Relaxed point defects in Ag2CuPSe4 (I-4)

Each is one defect in a periodic cell, named by the atoms that it adds and removes. Nearby atoms may have rearranged, and its site needn't be the most stable one. Unless it was free, the lattice is the bulk crystal's, which may come from another functional.

One interstitial Al atom (Ag12AlCu6P6Se24, charge +3), relaxed in HSE06:
49
Lattice="-8.908 2.9693 -5.2904 -2.9693 8.908 5.2904 2.9693 8.908 -5.2904" pbc="T T T"
Ag -5.889 8.853 -7.885
P -3.108 11.89 -7.911
Se -7.523 13.158 -6.652
Se -7.583 7.16 -6.593
Se -4.463 10.772 -6.612
Cu -5.993 5.964 -5.26
Ag -8.855 14.974 -5.313
Ag -3.098 9.146 -5.162
Cu 0.042 11.876 -5.247
Cu -6.035 11.999 -5.213
Ag -3.008 15.032 -4.964
Ag -8.822 20.344 -5.002
Se -7.175 4.291 -4.001
Se -4.747 7.528 -3.982
Se -7.088 10.227 -3.984
Se -1.147 10.281 -3.944
Se -4.738 13.484 -3.863
Se -7.099 16.297 -3.929
Se 1.118 7.381 -3.793
Ag -2.769 6.332 -2.787
Al -2.982 2.88 -2.694
Ag -8.901 5.928 -2.673
P -5.93 8.871 -2.671
Ag -8.844 11.813 -2.744
Ag -2.954 11.808 -2.656
P -5.983 14.861 -2.65
P 0.038 8.949 -2.621
Ag -2.942 17.072 -2.594
Se -7.478 13.718 -1.466
Se -1.368 1.647 -1.402
Se -4.557 4.215 -1.431
Se -7.237 7.585 -1.417
Se -10.417 10.107 -1.416
Se -4.605 10.118 -1.364
Se -1.379 13.667 -1.436
Se -1.326 7.84 -1.271
Se -4.823 16.076 -1.16
Ag -6.252 11.802 -0.372
Cu -2.795 15.23 -0.401
Cu -8.873 8.737 -0.194
Cu -2.92 9.118 -0.054
Ag -0.033 5.994 0.004
Se -1.717 4.551 1.34
Se -3.945 7.338 1.274
Se -1.692 10.576 1.349
Se -4.32 13.092 1.414
Se -7.666 10.457 1.536
P -2.899 5.909 2.623
P -2.874 11.846 2.674

One interstitial Al atom (Ag12AlCu6P6Se24, charge +2, atomic moments summing to 0.7 μB), loosely relaxed in HSE06:
49
Lattice="-8.908 2.9693 -5.2904 -2.9693 8.908 5.2904 2.9693 8.908 -5.2904" pbc="T T T"
Ag -5.815 11.572 -10.315
P -3.165 11.95 -7.997
Ag -5.744 8.965 -7.893
Ag -6.096 14.936 -7.837
Se -7.497 7.232 -6.691
Se -4.505 10.916 -6.575
Se -7.642 13.165 -6.601
Ag -3.101 9.207 -5.317
Cu -6.052 5.984 -5.233
Cu -6.142 12.016 -5.174
Ag -8.935 15.034 -5.23
Ag -2.927 14.923 -4.948
Se -4.709 7.569 -4.054
Se -7.133 10.199 -3.953
Se -1.147 10.294 -4.008
Se -7.327 4.497 -3.884
Se -7.069 16.264 -3.904
Se 1.156 7.432 -3.807
Se -4.774 13.466 -3.847
Ag -2.876 6.164 -2.773
Al -2.971 2.76 -2.722
P -5.892 8.852 -2.699
P -0.003 8.953 -2.656
Ag -8.838 11.789 -2.656
Ag -2.925 11.826 -2.715
Ag -3.1 17.021 -2.686
P -5.994 14.825 -2.586
Se -4.516 4.213 -1.504
Se -1.372 13.688 -1.457
Se -7.136 7.523 -1.426
Se -1.401 7.806 -1.37
Se -4.565 10.127 -1.431
Se -7.483 13.686 -1.376
Se -1.276 1.734 -1.317
Se -10.381 10.061 -1.319
Se -4.844 15.98 -1.052
Cu -2.702 15.327 -0.452
Ag -6.384 11.625 -0.378
Cu -8.763 8.68 -0.176
Ag -0.02 6.009 -0.105
Cu -2.924 9.106 -0.056
Cu -2.921 3.018 0.012
Se -1.7 4.612 1.321
Se -3.956 7.383 1.357
Se -1.682 10.531 1.387
Se -4.303 13.02 1.386
Se -7.417 10.135 1.535
P -2.864 5.939 2.646
P -2.847 11.874 2.677

One interstitial Al atom (Ag12AlCu6P6Se24, charge +1), relaxed in HSE06:
49
Lattice="-8.908 2.9693 -5.2904 -2.9693 8.908 5.2904 2.9693 8.908 -5.2904" pbc="T T T"
Ag -4.916 9.718 -8.664
Ag -6.027 14.828 -7.983
Se -7.584 6.993 -6.733
Se -7.606 13.173 -6.607
Se -4.164 10.879 -6.473
Cu -5.958 5.875 -5.299
Cu -6.011 11.933 -5.321
Cu -0.098 11.91 -5.276
Cu -6.028 17.829 -5.331
Ag -2.891 8.868 -5.236
Se -4.852 7.587 -4.032
Se -7.165 10.285 -3.99
Se -7.167 4.298 -3.949
Se -1.35 10.446 -3.858
Se -4.723 13.481 -3.95
Se -7.17 16.107 -3.851
Se 1.364 7.224 -3.696
Al -9.772 16.768 -3.643
Ag -8.862 11.924 -2.76
Ag -2.968 6.236 -2.709
P -6.043 8.888 -2.68
P -0.094 9.045 -2.663
Ag -3.244 11.791 -2.661
P -5.859 3.087 -2.607
P -5.868 14.724 -2.537
Ag -3.108 17.738 -2.53
Se -4.41 4.322 -1.478
Se -10.492 10.116 -1.481
Se -1.339 13.506 -1.505
Se -7.41 7.672 -1.404
Se -1.38 7.791 -1.321
Se -4.685 10.021 -1.322
Se -7.323 13.566 -1.33
Se -1.474 1.664 -1.236
Se -4.534 15.896 -1.182
Ag 0.07 5.958 -0.152
Ag -5.923 5.941 -0.1
Cu -3.12 8.761 -0.04
Ag -0.058 17.647 0.025
Ag -5.981 11.809 0.061
Ag -0.157 11.767 0.109
Cu -2.802 14.634 0.076
Se -1.758 4.606 1.233
Se -4.263 7.267 1.426
Se -1.942 10.363 1.356
Se -7.767 10.469 1.426
Se -4.221 13.175 1.43
P -2.959 5.895 2.574
P -3.135 11.701 2.673
